Relaxed structures from a DFT study of these cases:
- N on O's site with added F near the interface of amorphous Al2O3 on amorphous InGaZnO4
- N on O's site near the interface of amorphous Al2O3 on amorphous InGaZnO4

They can include metastable forms and reference structures, such as a clean host or a free molecule. Learned potentials proposed many of the starting structures, and made any amorphous part.

A periodic cell (Al52FGa20In20NO157Zn20, charge +4), relaxed in HSE06:
271
Lattice="11 0 0 0 11 0 0 0 25.6374" pbc="T T T"
Ga 8.3 3.745 0.278
O 7.535 9.461 0.268
O 0.231 9.9 0.267
In 2.603 3.932 0.529
Zn 6.877 0.228 0.677
Zn 3.51 0.519 0.692
O 5.656 7.203 0.661
In 9.375 9.066 1.034
Ga 5.692 5.322 1.054
O 9.007 5.28 1.133
In 10.956 6.121 1.146
In 3.563 7.505 1.117
O 5.796 3.24 1.171
O 1.384 7.7 1.165
O 3.842 5.372 1.401
O 9.09 2.643 1.566
Zn 10.991 2.894 1.616
O 3.079 2.17 1.748
O 0.411 0.962 1.758
Zn 1.407 9.629 1.84
O 3.274 9.886 1.758
O 0.927 4.457 2.258
O 5.768 0.287 2.393
Ga 5.634 2.113 2.534
O 9.64 7.531 2.527
O 8.764 10.563 2.499
O 6.403 5.619 2.858
Zn 8.426 5.869 2.907
Ga 10.323 0.323 3.056
O 4.301 7.744 3.131
Zn 8.703 2.919 3.383
Ga 2.79 2.022 3.534
O 0.351 9.74 3.509
In 4.254 9.913 3.577
O 7.035 2.16 3.771
O 1.057 6.746 3.8
O 4.534 2.736 3.927
Zn 4.929 4.751 3.856
Ga 1.404 4.912 3.993
Ga 10.696 7.976 3.963
In 7.367 10.964 4.095
Zn 2.883 7.161 4.305
In 6.061 7.402 4.284
O 9.988 1.49 4.439
O 9.326 4.462 4.354
O 2.931 0.44 4.516
O 1.629 3.006 4.541
O 6.013 9.463 4.535
O 3.209 5.222 4.612
O 7.983 6.992 4.952
Zn 1.487 10.018 5.059
O 2.99 8.844 5.244
Zn 10.723 3.263 5.339
Ga 5.825 2.524 5.396
O 6.183 4.347 5.47
O 8.658 10.134 5.603
O 10.666 8.2 5.769
O 6.671 1.004 5.9
O 0.823 4.9 5.945
In 8.199 5.138 5.942
O 5.27 6.972 6.193
In 9.81 0.617 6.437
In 2.712 3.962 6.367
Zn 2.975 0.821 6.536
O 4.34 2.475 6.635
In 8.68 8.299 6.606
Zn 0.335 6.588 6.708
O 0.815 10.787 6.719
O 9.963 2.653 7.044
In 3.878 8.205 7.031
Zn 5.566 5.285 7.189
O 9.41 6.373 7.334
O 4.265 10.405 7.417
In 6.476 10.809 7.494
O 2.116 2.365 7.684
O 1.722 7.734 7.667
O 7.396 4.521 7.796
O 3.713 5.182 7.762
Ga 0.831 9.376 7.905
O 7.138 8.906 7.993
O 8.488 0.571 8.123
Ga 4.2 2.21 8.515
In 7.978 2.616 8.544
O 6.034 1.654 8.679
In 0.309 3.02 8.678
O 10.143 9.17 8.671
Zn 8.786 5.513 8.956
O 4.33 8.265 9.108
Ga 3.964 10.097 9.316
O 1.979 9.719 9.383
Ga 3.21 4.966 9.496
O 9.437 3.778 9.609
O 1.397 4.556 9.566
O 3.591 0.867 9.657
O 10.997 1.234 9.701
O 5.82 5.957 9.681
Zn 1.999 7.703 9.684
In 6.369 8.171 9.809
In 9.396 0.008 9.94
O 4.004 3.374 9.948
Zn 1.69 0.519 10.121
O 8.341 7.11 10.144
Ga 9.95 8.049 10.171
O 6.483 4.098 10.439
O 5.657 10.183 10.426
Zn 6.18 1.105 10.564
O 8.067 1.512 10.639
N 6.413 5.283 10.599
O 0.366 7.032 10.576
O 3.069 6.413 10.711
O 9.693 9.489 11.344
Ga 3.429 2.558 11.546
In 1.087 5.253 11.56
In 9.226 2.896 11.664
O 2.106 1.337 11.799
Ga 4.015 7.493 11.906
Zn 7.865 6.378 11.976
O 5.851 7.754 12.007
O 3.323 9.27 11.968
O 5.006 1.553 12.185
O -0.001 3.64 12.275
O 2.899 4.133 12.287
Zn 4.883 10.429 12.321
O 8.351 4.64 12.49
O 10.018 1.202 12.92
Ga 0.863 1.295 13.124
Ga 9.762 9.033 13.146
O 8.26 7.876 13.201
O 0.499 8.253 13.447
Ga 2.125 9.202 13.382
O 3.397 7.033 13.532
Ga 5.835 2.195 13.701
F 5.46 4.019 13.697
Zn 3.585 5.046 13.735
O 0.759 5.568 13.659
Ga 6.554 8.355 13.73
O 7.608 2.423 13.887
O 6.063 10.161 13.911
O 1.438 10.781 14.019
Al 0.161 3.976 14.082
Al 8.046 4.157 14.114
O 1.137 2.565 14.363
Al 0.608 6.946 14.685
O 9.495 9.975 14.663
In 9.248 1.104 14.885
O 9.572 3.783 14.88
O 7.434 5.552 15.016
O 3.046 9.154 15.029
O 5.719 7.594 15.242
O 5.213 1.504 15.29
Al 3.623 7.479 15.398
O 4.103 5.685 15.536
O 10.137 7.187 15.596
Al 6.063 10.933 15.567
O 1.946 6.757 15.771
Al 1.964 10.408 15.762
O 3.067 3.453 15.869
Al 5.827 5.713 15.884
O 7.685 0.345 16.14
Al 1.417 2.509 16.139
Al 9.839 8.945 16.088
O 0.677 4.265 16.17
Al 8.561 6.498 16.158
O 2.293 1.004 16.342
Al 2.382 5.06 16.263
O 8.18 8.279 16.382
O 0.475 9.602 16.413
O 10.562 1.863 16.456
Al 4.553 2.761 16.476
Al 9.883 3.566 16.73
O 5.811 4.047 16.678
O 5.474 9.76 16.734
Al 6.509 8.264 16.943
O 8.11 2.727 17.235
O 8.903 5.083 17.183
O 6.705 6.412 17.331
O 3.943 7.666 17.331
Al 7.308 4.214 17.634
O 2.715 10.119 17.651
Al 7.854 1.081 17.772
Al 4.2 9.31 17.895
O 4.299 1.931 17.968
O 2.509 5.216 17.99
O 1.531 2.571 18.097
Al 0.967 9.543 18.137
Al 2.621 1.039 18.195
Al 2.75 6.886 18.438
O 10.301 3.477 18.547
O 1.37 7.921 18.629
O 10.184 9.058 18.59
O 6.454 0.487 18.663
O 9.316 0.74 18.705
Al 10.872 1.756 18.69
Al 1.127 4.285 18.737
O 6.688 8.495 18.712
O 0.884 0.188 18.846
O 0.076 5.718 18.913
Al 7.179 6.776 19.155
O 7.439 4.709 19.319
Al 9.424 5.025 19.263
O 8.912 6.812 19.317
Al 10.677 7.406 19.318
Al 5.109 1.48 19.518
O 4.53 9.331 19.667
Al 9.461 10.265 19.675
Al 6.359 9.948 19.845
O 3.345 0.842 19.899
O 3.466 6.73 20.031
O 1.85 4.235 20.417
O 5.946 6.371 20.361
O 0.439 1.895 20.469
O 5.972 2.787 20.48
O 7.979 10.151 20.529
Al 0.953 0.179 20.752
Al 6.134 4.606 20.818
Al 4.845 7.743 20.805
O 5.569 0.337 20.92
O 2.034 9.74 20.871
O 9.745 4.699 20.981
O 0.081 7.446 21.042
Al 3.729 10.428 20.992
Al 2.935 5.46 21.129
O 10.422 10.361 21.104
Al 1.273 2.971 21.526
O 6.199 8.769 21.478
O 4.368 4.556 21.682
Al 6.59 1.656 21.841
Al 1.638 8.159 21.803
Al 0.044 5.76 21.857
O 3.602 8.279 22.041
O 1.812 6.284 22.209
Al 7.586 9.612 22.165
O 8.244 2.342 22.277
O 7.169 4.846 22.327
Al 8.853 4.183 22.427
O 2.667 2.437 22.542
O 0.973 0.462 22.56
O 0.42 3.969 22.669
O 3.847 10.932 22.783
Al 4.123 3.34 22.941
Al 10.587 10.229 22.893
O 7.001 0.107 23.042
O 9.05 9.068 23.02
O 9.773 5.915 23.134
O 5.579 2.355 23.158
Al 2.444 0.832 23.334
O 0.752 8.852 23.304
O 5.028 6.483 23.621
Al 6.569 5.773 23.717
Al 4.131 7.944 23.669
Al 5.34 10.859 23.744
Al 9.274 7.45 23.779
Al 8.662 1.685 23.883
O 9.975 0.518 24.213
O 9.309 3.519 24.232
O 7.575 7.168 24.221
O 5.352 9.155 24.264
Al 0.097 3.91 24.357
O 4.049 3.473 24.712
O 2.832 8.081 24.83
O 2.12 0.498 24.994
Al 5.694 2.63 25.035
Al 1.034 8.396 25.031
O 6.699 4.637 25.126
O 7.469 1.956 25.196
Al 6.529 8.221 25.197
O 5.167 0.803 25.266
O 1.013 5.095 25.271
O 10.266 7.644 25.251
O 0.594 2.555 25.363
Al 0.412 0.731 25.505

A periodic cell (Al52FGa20In20NO157Zn20, charge +3, net moment 1 μB), relaxed in HSE06:
271
Lattice="11 0 0 0 11 0 0 0 25.6374" pbc="T T T"
O 0.221 9.923 0.242
Ga 8.282 3.761 0.292
O 7.521 9.489 0.252
In 2.568 3.954 0.525
O 5.65 7.212 0.646
Zn 6.877 0.259 0.704
Zn 3.51 0.563 0.704
In 9.362 9.094 1.017
Ga 5.666 5.326 1.055
O 8.974 5.297 1.149
In 10.931 6.146 1.146
In 3.545 7.519 1.092
O 1.37 7.728 1.144
O 5.787 3.263 1.175
O 3.814 5.397 1.357
O 9.08 2.652 1.57
Zn 10.978 2.917 1.629
O 0.396 0.981 1.744
O 3.097 2.207 1.762
Zn 1.392 9.653 1.828
O 3.251 9.932 1.753
O 0.916 4.495 2.208
O 5.745 0.34 2.389
O 9.626 7.563 2.495
O 8.729 10.601 2.461
Ga 5.595 2.164 2.561
O 6.358 5.614 2.846
Zn 8.418 5.865 2.947
Ga 10.297 0.333 3.032
O 4.263 7.765 3.082
Zn 8.704 2.905 3.4
Ga 2.76 2.057 3.548
O 0.332 9.763 3.497
In 4.205 9.938 3.583
O 7.007 2.203 3.79
O 1.02 6.748 3.752
Zn 4.903 4.786 3.918
Ga 10.682 7.994 3.935
O 4.504 2.76 3.976
Ga 1.344 4.912 3.985
In 7.323 0.014 4.077
Zn 2.851 7.156 4.248
In 6.055 7.425 4.179
O 9.953 1.46 4.438
O 1.522 3.037 4.429
O 9.343 4.439 4.352
O 2.912 0.488 4.54
O 5.995 9.478 4.464
O 3.154 5.228 4.617
O 7.957 6.919 4.866
Zn 1.477 10.102 5.048
O 2.929 8.86 5.158
Zn 10.765 3.2 5.41
Ga 5.784 2.567 5.451
O 6.144 4.389 5.49
O 8.563 10.111 5.565
O 10.57 8.175 5.732
O 6.625 1.035 5.921
O 0.764 4.929 5.931
In 8.194 5.067 5.935
O 5.227 7.027 6.052
In 9.776 0.546 6.407
In 2.674 4.091 6.462
In 8.596 8.237 6.52
Zn 2.938 0.928 6.619
O 4.319 2.565 6.744
Zn 0.246 6.599 6.7
O 0.735 10.737 6.715
In 3.818 8.21 6.932
O 9.845 2.591 7.041
Zn 5.604 5.466 7.196
O 1.787 2.417 7.32
O 9.312 6.339 7.331
O 4.267 10.414 7.323
In 6.485 10.738 7.453
O 1.66 7.739 7.606
O 3.652 5.393 7.726
O 7.395 4.363 7.763
O 7.089 8.813 7.897
Ga 0.792 9.36 7.926
O 8.501 0.43 8.108
In 8.09 2.507 8.477
Ga 4.465 2.26 8.576
O 6.162 1.574 8.732
In 0.277 2.951 8.677
O 10.126 9.096 8.707
Zn 8.583 5.461 8.958
O 4.173 8.277 8.99
Ga 3.954 10.144 9.22
O 5.803 6.042 9.256
O 3.477 0.948 9.404
O 1.962 9.726 9.373
Ga 4.089 5.361 9.512
O 9.434 3.753 9.595
Zn 2.144 7.694 9.594
O -0.001 1.152 9.684
In 6.261 8.03 9.669
O 4.161 3.527 9.86
O 1.544 4.014 9.928
In 9.438 10.884 9.923
Zn 1.692 0.458 10.178
O 8.345 7.023 10.191
Ga 9.969 7.945 10.18
O 5.639 10.081 10.257
O 0.461 6.972 10.454
Zn 6.325 0.945 10.608
O 8.191 1.417 10.643
O 3.181 6.447 10.733
O 6.572 3.811 10.801
Ga 2.75 3.033 11.014
N 6.173 4.827 11.138
O 9.735 9.388 11.368
In 9.304 2.864 11.618
In 1.165 5.369 11.587
O 2.14 1.468 11.739
O 3.389 9.29 11.949
Zn 7.905 6.377 12.013
Ga 4.042 7.476 12.026
O 5.882 7.643 12.09
O 5.303 1.283 12.205
O 0.017 3.711 12.233
O 2.892 4.296 12.313
Zn 4.895 10.41 12.35
O 8.391 4.618 12.516
O 10.124 1.239 12.959
Ga 0.976 1.302 13.143
Ga 9.8 8.999 13.18
O 8.312 7.826 13.276
Ga 2.243 9.1 13.431
O 0.52 8.262 13.495
O 3.17 7.27 13.582
Ga 5.958 2.023 13.684
F 5.482 3.842 13.737
O 0.748 5.579 13.725
Ga 6.598 8.31 13.769
O 7.705 2.398 13.97
Al 0.126 3.983 13.979
Zn 3.529 4.393 14.012
O 6.136 10.096 13.974
O 1.553 10.772 13.979
Al 8.088 4.139 14.144
O 1.167 2.639 14.373
Al 0.638 6.965 14.73
O 9.511 9.961 14.688
In 9.282 1.071 14.886
O 9.633 3.879 14.923
O 7.436 5.53 15.034
O 3.111 9.211 15.142
O 5.274 1.454 15.32
O 5.716 7.564 15.273
O 4.085 5.689 15.449
Al 3.607 7.488 15.404
Al 6.117 10.88 15.604
O 10.169 7.205 15.655
Al 1.984 10.442 15.747
O 3.124 3.468 15.811
Al 5.808 5.718 15.873
O 1.941 6.783 15.868
Al 8.59 6.493 16.144
Al 9.844 8.956 16.145
O 7.732 0.325 16.181
Al 1.381 2.514 16.169
O 2.301 1.036 16.341
Al 2.399 5.094 16.304
O 10.566 1.884 16.438
O 0.741 4.259 16.384
O 8.171 8.256 16.388
O 0.495 9.646 16.412
Al 4.604 2.717 16.468
O 5.795 4.052 16.677
Al 9.887 3.579 16.757
O 5.506 9.741 16.779
Al 6.504 8.227 16.969
O 8.103 2.759 17.243
O 8.914 5.102 17.209
O 6.685 6.376 17.358
O 3.964 7.66 17.352
Al 7.296 4.258 17.631
O 2.729 10.16 17.692
Al 7.865 1.108 17.784
Al 4.199 9.314 17.894
O 4.299 1.941 17.975
O 2.59 5.213 18.024
O 1.542 2.549 18.133
Al 0.985 9.564 18.131
Al 2.632 1.04 18.212
Al 2.758 6.9 18.448
O 10.171 9.065 18.542
O 10.295 3.471 18.573
O 1.376 7.941 18.629
O 6.462 0.506 18.669
O 9.323 0.761 18.722
Al 10.88 1.767 18.746
Al 1.129 4.299 18.666
O 6.707 8.479 18.734
O 0.871 0.188 18.871
O 0.082 5.731 18.881
Al 7.185 6.764 19.176
O 7.437 4.719 19.331
Al 9.433 5.033 19.261
O 8.92 6.817 19.334
Al 10.68 7.412 19.299
Al 5.113 1.485 19.526
O 4.542 9.338 19.667
Al 9.468 10.268 19.665
Al 6.365 9.95 19.84
O 3.354 0.851 19.915
O 3.459 6.758 20.048
O 1.825 4.258 20.394
O 5.939 6.373 20.374
O 0.432 1.891 20.506
O 5.97 2.794 20.484
O 7.986 10.158 20.524
Al 0.955 0.175 20.768
Al 6.126 4.611 20.823
Al 4.85 7.754 20.811
O 5.578 0.34 20.924
O 2.039 9.745 20.868
O 9.748 4.71 20.978
O 0.089 7.452 21.023
Al 3.736 10.426 21.002
Al 2.925 5.466 21.116
O 10.424 10.35 21.1
Al 1.27 3.003 21.516
O 6.206 8.777 21.483
O 4.353 4.557 21.673
Al 6.587 1.667 21.847
Al 1.64 8.166 21.796
Al 0.046 5.773 21.851
O 3.608 8.316 22.038
O 1.815 6.297 22.206
Al 7.583 9.632 22.164
O 8.24 2.36 22.277
O 7.162 4.859 22.327
Al 8.848 4.205 22.425
O 2.654 2.449 22.533
O 0.975 0.442 22.574
O 0.419 3.991 22.667
O 3.849 10.953 22.787
Al 4.111 3.349 22.941
Al 10.581 10.232 22.897
O 6.998 0.124 23.044
O 9.043 9.085 23.021
O 9.763 5.934 23.119
O 5.572 2.373 23.157
Al 2.442 0.848 23.337
O 0.739 8.846 23.294
O 5.017 6.498 23.594
Al 6.556 5.786 23.716
Al 4.129 7.964 23.662
Al 9.263 7.463 23.773
Al 5.339 10.878 23.755
Al 8.659 1.714 23.887
O 9.969 0.545 24.206
O 9.299 3.545 24.233
O 7.565 7.181 24.215
O 5.347 9.17 24.261
Al 0.085 3.94 24.354
O 4.029 3.481 24.709
O 2.824 8.103 24.812
O 2.12 0.535 24.999
Al 5.684 2.653 25.039
Al 1.021 8.406 25.023
O 6.678 4.644 25.116
O 7.463 1.981 25.197
O 0.989 5.141 25.247
O 10.249 7.662 25.243
Al 6.524 8.238 25.196
O 5.165 0.826 25.267
O 0.59 2.587 25.362
Al 0.408 0.758 25.5

A periodic cell (Al52FGa20In20NO157Zn20, charge +2, net moment 2 μB), relaxed in HSE06:
271
Lattice="11 0 0 0 11 0 0 0 25.6374" pbc="T T T"
O 7.556 9.46 0.237
O 0.239 9.904 0.243
Ga 8.288 3.745 0.3
In 2.578 3.951 0.486
O 5.672 7.188 0.63
Zn 6.909 0.227 0.68
Zn 3.525 0.545 0.672
In 9.386 9.073 1.045
Ga 5.676 5.309 1.058
O 8.972 5.318 1.072
In 10.939 6.133 1.137
In 3.563 7.514 1.069
O 1.38 7.708 1.131
O 5.838 3.232 1.18
O 3.825 5.389 1.313
O 3.062 2.212 1.648
O 9.069 2.676 1.615
Zn 10.977 2.896 1.612
O 3.31 9.836 1.626
O 0.383 0.965 1.732
Zn 1.434 9.641 1.823
O 0.899 4.484 2.189
O 5.806 0.298 2.369
O 9.621 7.54 2.525
O 8.759 10.582 2.475
Ga 5.774 2.125 2.573
O 6.369 5.585 2.854
Zn 8.428 5.806 2.906
Ga 10.326 0.311 3.057
O 4.275 7.715 3.075
Ga 2.828 2.033 3.438
Zn 8.815 2.88 3.5
O 0.362 9.74 3.482
In 4.235 9.898 3.494
O 1.021 6.729 3.739
O 7.12 2.1 3.846
O 4.577 2.7 3.896
Zn 4.961 4.706 3.944
Ga 1.321 4.889 3.962
Ga 10.704 7.995 3.951
In 7.327 10.923 4.112
O 2.91 0.398 4.226
Zn 2.845 7.136 4.235
O 9.303 4.559 4.253
In 6.004 7.348 4.259
O 1.638 3.03 4.371
O 10.085 1.471 4.472
O 5.979 9.402 4.46
O 3.189 5.208 4.581
O 7.873 6.923 5.008
Zn 1.555 10.202 4.998
O 2.912 8.846 5.11
Ga 5.723 2.449 5.48
O 6.146 4.264 5.53
O 8.677 10.081 5.498
Zn 0.101 2.963 5.632
O 10.597 8.163 5.754
O 0.827 4.913 5.896
In 8.25 5.03 5.932
O 6.558 0.913 5.955
O 5.054 6.874 6.116
In 2.759 4.052 6.345
In 9.718 0.558 6.432
O 4.155 2.407 6.619
In 8.609 8.242 6.55
Zn 0.252 6.56 6.678
O 0.77 10.777 6.696
In 3.838 8.316 6.887
Zn 2.748 0.949 6.998
O 9.734 2.614 7.042
O 1.502 2.53 7.15
O 4.143 10.413 7.241
Zn 5.678 5.415 7.288
O 9.375 6.331 7.352
O 1.693 7.711 7.58
In 6.362 10.812 7.647
O 7.43 4.454 7.773
Ga 0.779 9.325 7.837
O 7.063 8.822 7.858
O 3.968 4.574 8.033
O 8.418 0.455 8.122
In 8.06 2.575 8.497
Ga 4.381 2.654 8.555
O 10.117 9.116 8.65
O 6.067 1.895 8.683
In 0.218 3.015 8.733
Zn 8.576 5.523 8.982
O 4.133 8.347 8.996
O 3.276 1.148 9.069
Ga 3.843 10.253 9.117
O 5.856 6.111 9.295
O 1.925 9.787 9.303
Zn 2.173 7.671 9.537
O 9.43 3.8 9.631
In 6.22 8.126 9.64
O 10.908 1.197 9.699
Ga 4.328 5.26 9.812
O 5.642 10.379 9.763
O 1.608 3.949 9.948
In 9.35 10.911 9.919
Zn 1.624 0.511 10.13
Ga 10.003 7.98 10.139
O 8.408 7.039 10.234
O 4.373 3.454 10.324
O 0.472 6.965 10.398
Zn 6.139 1.189 10.546
O 8.077 1.466 10.6
O 3.184 6.445 10.685
Ga 2.754 3.038 11.171
O 9.783 9.43 11.325
In 1.012 5.308 11.543
In 9.294 2.765 11.64
O 2.14 1.409 11.721
Ga 4.024 7.618 11.878
O 5.746 8.416 11.861
O 3.246 9.367 11.908
Zn 8.189 6.293 12.039
O 5.238 5.742 12.146
O 5.238 1.167 12.22
O 0.011 3.585 12.272
O 8.306 4.455 12.441
Zn 4.941 10.29 12.419
O 2.624 4.293 12.471
N 6.241 6.085 12.782
O 10.078 1.108 12.912
Ga 0.931 1.271 13.102
Ga 9.811 9.067 13.15
O 8.358 7.857 13.22
Ga 2.185 9.148 13.404
O 3.349 7.21 13.515
O 0.519 8.27 13.468
Zn 3.761 5.119 13.629
O 0.412 5.628 13.605
Ga 5.867 1.96 13.694
Ga 6.617 8.287 13.689
O 7.632 2.309 13.947
F 5.374 3.737 13.852
O 6.188 10.072 14.04
O 1.505 10.771 14.001
Al 0.157 3.955 14.061
Al 8.041 4.046 14.11
O 1.119 2.528 14.372
Al 0.577 6.944 14.681
O 9.527 9.969 14.69
In 9.284 1.09 14.89
O 9.578 3.689 14.885
O 7.506 5.455 15.068
O 3.086 9.175 15.086
O 5.765 7.551 15.258
O 5.267 1.4 15.36
Al 3.638 7.48 15.38
O 4.138 5.677 15.46
Al 6.15 10.864 15.639
O 1.966 6.704 15.691
O 10.178 7.2 15.687
Al 1.979 10.417 15.745
O 3.094 3.415 15.892
Al 5.861 5.686 15.856
Al 1.448 2.5 16.136
O 0.7 4.253 16.134
Al 9.849 8.953 16.13
O 7.768 0.299 16.21
Al 2.426 5.029 16.213
Al 8.603 6.477 16.174
O 2.31 0.992 16.355
O 8.193 8.252 16.399
O 0.501 9.615 16.416
O 10.594 1.841 16.511
Al 4.593 2.714 16.453
Al 9.9 3.543 16.727
O 5.811 4.036 16.693
O 5.509 9.713 16.791
Al 6.525 8.216 16.947
O 8.953 5.073 17.213
O 8.125 2.734 17.254
O 6.728 6.363 17.34
O 3.936 7.635 17.32
Al 7.318 4.23 17.622
O 2.738 10.119 17.684
Al 7.883 1.088 17.797
O 2.52 5.207 17.95
Al 4.204 9.277 17.892
O 4.321 1.918 17.974
O 1.564 2.565 18.101
Al 0.997 9.546 18.13
Al 2.651 1.032 18.195
Al 2.75 6.863 18.427
O 10.338 3.475 18.544
O 1.38 7.914 18.613
O 10.193 9.057 18.568
O 6.478 0.477 18.671
O 9.333 0.752 18.74
Al 10.897 1.747 18.659
Al 1.154 4.273 18.721
O 6.706 8.45 18.725
O 0.894 0.181 18.846
O 0.111 5.713 18.924
Al 9.453 5.013 19.242
Al 7.2 6.742 19.162
O 7.454 4.7 19.321
O 8.936 6.799 19.311
Al 10.691 7.401 19.302
Al 5.125 1.461 19.515
O 4.546 9.308 19.662
Al 9.478 10.26 19.67
Al 6.374 9.923 19.831
O 3.359 0.829 19.908
O 3.478 6.713 20.016
O 1.874 4.225 20.403
O 5.954 6.348 20.36
O 0.454 1.891 20.459
O 5.989 2.767 20.476
O 7.994 10.126 20.518
Al 0.964 0.178 20.741
Al 6.146 4.585 20.809
Al 4.862 7.727 20.793
O 5.582 0.313 20.915
O 2.038 9.731 20.855
O 9.752 4.694 20.968
O 0.087 7.449 21.028
Al 3.74 10.404 20.99
Al 2.95 5.449 21.121
O 10.435 10.353 21.097
Al 1.285 2.968 21.513
O 6.214 8.748 21.473
O 4.379 4.536 21.665
Al 6.604 1.634 21.837
Al 0.05 5.758 21.838
Al 1.641 8.158 21.793
O 3.613 8.289 22.015
O 1.821 6.282 22.186
Al 7.593 9.6 22.157
O 8.256 2.33 22.263
O 7.175 4.834 22.317
Al 8.858 4.179 22.414
O 0.985 0.456 22.546
O 2.678 2.433 22.528
O 0.427 3.967 22.65
O 3.855 10.924 22.779
Al 4.14 3.324 22.93
Al 10.594 10.228 22.887
O 7.006 0.092 23.028
O 9.058 9.061 23.007
O 5.595 2.342 23.146
O 9.78 5.917 23.114
Al 2.452 0.83 23.323
O 0.755 8.85 23.287
O 5.027 6.477 23.561
Al 4.141 7.942 23.643
Al 6.562 5.761 23.706
Al 5.35 10.855 23.742
Al 9.274 7.445 23.771
Al 8.683 1.703 23.878
O 9.982 0.52 24.191
O 9.3 3.527 24.214
O 7.573 7.158 24.194
O 5.361 9.145 24.25
Al 0.084 3.923 24.339
O 4.062 3.468 24.692
O 2.825 8.062 24.779
O 2.12 0.513 24.978
Al 5.709 2.636 25.035
Al 1.032 8.394 25.019
O 6.674 4.614 25.101
O 7.491 1.953 25.192
O 0.996 5.12 25.225
O 10.261 7.653 25.236
Al 6.545 8.218 25.187
O 5.189 0.805 25.251
O 0.567 2.563 25.34
Al 0.414 0.737 25.498
